Relaxed structures from a DFT study of the reaction NH2* + H* → NH3(g) (recombinative desorption) at two neighbouring top atoms (Ga-NH2 and Ga-H) on otherwise H-covered In0.25Ga0.75N(0001)

They can include metastable forms and reference structures, such as a clean host or a free molecule. Learned potentials proposed many of the starting structures, and made any amorphous part.

A slab (B3F9Ga36H19In12N49), relaxed in r2SCAN+rVV10 with the first 45 atoms held:
128
Lattice="11.3176 0 0 -5.6588 9.8013 0 0 0 25" pbc="T T F"
F 3.195 1.156 6
F 8.719 2.189 6
F -0.597 3.19 6
F -2.464 4.423 6
F 3.061 5.456 6
F 5.062 6.457 6
F 3.195 7.69 6
F -2.598 8.723 6
F -0.596 9.724 6
B 3.772 0 6.457
B -1.886 3.267 6.457
B 3.773 6.534 6.457
H 9.431 0 6.987
H 0.943 1.634 6.987
H 6.602 1.634 6.987
H 3.772 3.267 6.987
H 0.943 4.901 6.987
H 6.602 4.901 6.987
H -1.886 6.534 6.987
H -4.716 8.168 6.987
H 0.943 8.168 6.987
N 3.772 0 7.997
N 9.431 0 7.997
N 0.943 1.634 7.997
N 6.602 1.634 7.997
N -1.886 3.267 7.997
N 3.772 3.267 7.997
N 0.943 4.901 7.997
N 6.602 4.901 7.997
N -1.886 6.534 7.997
N 3.773 6.534 7.997
N -4.716 8.168 7.997
N 0.943 8.168 7.997
Ga 1.886 0 8.648
Ga 7.545 0 8.648
Ga -0.943 1.634 8.648
In 4.716 1.634 8.648
Ga 1.886 3.267 8.648
Ga 7.545 3.267 8.648
Ga -0.943 4.901 8.648
In 4.716 4.901 8.648
In -3.772 6.534 8.648
Ga 1.886 6.534 8.648
Ga -0.943 8.168 8.648
Ga 4.716 8.168 8.648
N 4.668 8.034 10.546
N 1.913 0.109 10.593
N -0.872 1.746 10.592
N 1.886 3.303 10.598
N 7.623 3.355 10.585
N -0.91 4.928 10.618
N 1.863 6.506 10.635
N -0.989 8.163 10.623
N 1.792 9.684 10.558
N -3.675 6.419 10.747
N 4.559 1.646 10.766
N 4.737 4.864 10.84
Ga 0.971 1.691 11.267
In 6.579 1.659 11.349
Ga -1.844 3.321 11.264
Ga 3.705 3.264 11.346
Ga 0.936 4.885 11.263
Ga 6.662 4.882 11.345
Ga -1.838 6.513 11.312
Ga 3.741 6.512 11.3
Ga 0.88 8.114 11.26
Ga -1.919 9.798 11.316
In 3.781 9.796 11.328
In -4.697 8.156 11.357
N 0.938 1.605 13.229
N 0.874 4.764 13.215
N 3.817 6.694 13.248
N 0.803 8.196 13.204
N 3.651 3.174 13.277
N 9.435 3.24 13.263
N 6.791 4.916 13.269
N -1.859 6.532 13.264
N -1.921 9.796 13.309
N 9.554 0.016 13.448
N 6.519 1.782 13.448
N -4.681 8.16 13.462
Ga 1.852 0.019 13.93
Ga -0.881 1.655 13.941
Ga 4.652 1.659 13.944
Ga 1.825 3.21 13.944
Ga -0.954 4.902 13.885
In 4.769 4.881 13.9
Ga -0.992 8.152 13.907
Ga 7.574 3.307 13.969
Ga -3.701 6.533 13.979
In 1.816 6.506 14.032
Ga 4.782 8.198 14.046
In 7.517 0.016 14.141
N -0.989 4.96 15.832
N 1.86 0.002 15.889
N -0.852 1.748 15.91
N 4.692 1.65 15.939
N 1.936 3.186 15.852
N 7.565 3.299 15.94
N -3.763 6.518 15.894
N -1.031 8.168 15.877
N 4.799 8.096 16.004
Ga 3.738 0.014 16.145
N 4.794 4.864 16.053
N 7.487 0.127 16.232
Ga -1.865 3.328 16.158
N 2 6.537 16.192
Ga 3.871 6.485 16.364
Ga 1.011 1.646 16.603
Ga 3.745 3.268 16.592
Ga -1.935 6.526 16.588
Ga -4.629 8.121 16.631
Ga 6.558 1.746 16.729
Ga 6.685 4.938 16.685
In 9.515 0.056 16.961
In 0.988 4.778 16.992
In 0.851 8.207 17.052
H -1.843 6.534 18.138
H 1.007 1.623 18.162
H 6.728 4.944 18.239
H -4.567 8.189 18.184
H 6.395 1.969 18.261
N 3.357 3.761 18.356
H 0.367 4.691 18.586
H 9.672 0.057 18.672
H 0.641 8.102 18.751
H 2.821 3.119 18.928
H 4.155 4.064 18.904

A slab (B3F9Ga36H16In12N48), relaxed in r2SCAN+rVV10 with the first 45 atoms held:
124
Lattice="11.3176 0 0 -5.6588 9.8013 0 0 0 25" pbc="T T F"
F 3.195 1.156 6
F 8.719 2.189 6
F -0.597 3.19 6
F -2.464 4.423 6
F 3.061 5.456 6
F 5.062 6.457 6
F 3.195 7.69 6
F -2.598 8.723 6
F -0.596 9.724 6
B 3.772 0 6.457
B -1.886 3.267 6.457
B 3.773 6.534 6.457
H 9.431 0 6.987
H 0.943 1.634 6.987
H 6.602 1.634 6.987
H 3.772 3.267 6.987
H 0.943 4.901 6.987
H 6.602 4.901 6.987
H -1.886 6.534 6.987
H -4.716 8.168 6.987
H 0.943 8.168 6.987
N 3.772 0 7.997
N 9.431 0 7.997
N 0.943 1.634 7.997
N 6.602 1.634 7.997
N -1.886 3.267 7.997
N 3.772 3.267 7.997
N 0.943 4.901 7.997
N 6.602 4.901 7.997
N -1.886 6.534 7.997
N 3.773 6.534 7.997
N -4.716 8.168 7.997
N 0.943 8.168 7.997
Ga 1.886 0 8.648
Ga 7.545 0 8.648
Ga -0.943 1.634 8.648
In 4.716 1.634 8.648
Ga 1.886 3.267 8.648
Ga 7.545 3.267 8.648
Ga -0.943 4.901 8.648
In 4.716 4.901 8.648
In -3.772 6.534 8.648
Ga 1.886 6.534 8.648
Ga -0.943 8.168 8.648
Ga 4.716 8.168 8.648
N 4.668 8.035 10.545
N 1.911 0.111 10.591
N -0.872 1.748 10.592
N 1.888 3.304 10.603
N 7.624 3.358 10.585
N -0.912 4.928 10.617
N 1.862 6.507 10.638
N -0.989 8.161 10.621
N 1.796 9.682 10.555
N -3.674 6.42 10.75
N 4.559 1.647 10.771
N 4.737 4.863 10.847
Ga 0.968 1.689 11.27
In 6.587 1.657 11.339
Ga -1.843 3.321 11.268
Ga 0.932 4.887 11.259
Ga 6.664 4.883 11.344
Ga -1.838 6.513 11.315
Ga 3.741 6.515 11.295
Ga 0.878 8.119 11.26
Ga -1.923 9.792 11.309
In 3.784 9.799 11.331
Ga 3.705 3.265 11.351
In -4.697 8.158 11.357
N 0.936 1.603 13.234
N 0.864 4.768 13.213
N 0.8 8.209 13.204
N 3.659 3.171 13.303
N 9.434 3.241 13.268
N 6.791 4.917 13.276
N -1.859 6.531 13.271
N 3.817 6.696 13.251
N -1.93 9.784 13.296
N 9.562 0.017 13.447
N 6.532 1.773 13.439
N -4.679 8.158 13.459
Ga 4.668 1.614 13.89
Ga 1.801 3.208 13.932
Ga -0.963 4.897 13.885
In 4.778 4.902 13.885
Ga -0.993 8.153 13.914
Ga 1.844 0.02 13.959
Ga -0.877 1.652 13.98
Ga 7.574 3.303 13.97
Ga -3.7 6.539 13.985
In 1.808 6.515 14.014
Ga 4.789 8.207 14.044
In 7.534 0.014 14.154
N -1.014 4.951 15.847
N 4.706 1.619 15.914
N -0.856 1.754 15.937
N 1.927 3.225 15.865
N 7.54 3.31 15.942
N 7.546 6.504 15.898
N -1.025 8.166 15.886
N -3.803 9.783 15.902
N 4.802 8.092 15.994
N 4.761 4.855 16.127
N 7.498 0.137 16.243
Ga 3.751 3.233 16.233
Ga -1.887 3.302 16.168
N 1.983 6.56 16.168
Ga -1.948 9.795 16.172
Ga 3.842 6.519 16.347
Ga -1.947 6.538 16.594
Ga -4.629 8.123 16.638
Ga 6.574 1.747 16.734
Ga 6.699 4.937 16.718
Ga 1.052 1.636 16.934
In 0.903 4.801 16.928
In 9.549 0.071 16.983
In 0.859 8.224 17.062
H -1.829 6.517 18.143
H -4.593 8.113 18.191
H 6.349 1.987 18.255
H 6.749 4.946 18.266
H 0.765 4.885 18.633
H 3.908 9.695 18.693
H 0.63 8.11 18.755
